Relaxed structures: CsKBr2

Biaxial strain was applied to CsKBr2 in the (0001) plane. Positive strain is tensile. The atoms and the rest of the lattice relaxed, so that the only stress is the imposed one.

CsKBr2 (P-3m1), -0.75% biaxial strain in the (0001) plane, relaxed in PBEsol (VASP):
{"group": "P-3m1", "cell": {"a": 4.689, "c": 8.443}, "sites": [["Br", "2d", "1/3", "2/3", 0.7266], ["Cs", "1a", 0, 0, 0], ["K", "1b", 0, 0, 0.5]]}

CsKBr2 (P-3m1), +0.75% biaxial strain in the (0001) plane, relaxed in PBEsol (VASP):
{"group": "P-3m1", "cell": {"a": 4.76, "c": 8.354}, "sites": [["Br", "2d", "1/3", "2/3", 0.7265], ["Cs", "1a", 0, 0, 0], ["K", "1b", 0, 0, 0.5]]}

CsKBr2 (P-3m1), +1.5% biaxial strain in the (0001) plane, relaxed in PBEsol (VASP):
{"group": "P-3m1", "cell": {"a": 4.796, "c": 8.311}, "sites": [["Br", "2d", "1/3", "2/3", 0.7266], ["Cs", "1a", 0, 0, 0], ["K", "1b", 0, 0, 0.5]]}

CsKBr2 (P-3m1), +1.5% biaxial strain in the (0001) plane, other dimensions held, relaxed in PBEsol (VASP):
{"group": "P-3m1", "cell": {"a": 4.796, "c": 8.398}, "sites": [["Br", "2d", "1/3", "2/3", 0.7271], ["Cs", "1a", 0, 0, 0], ["K", "1b", 0, 0, 0.5]]}
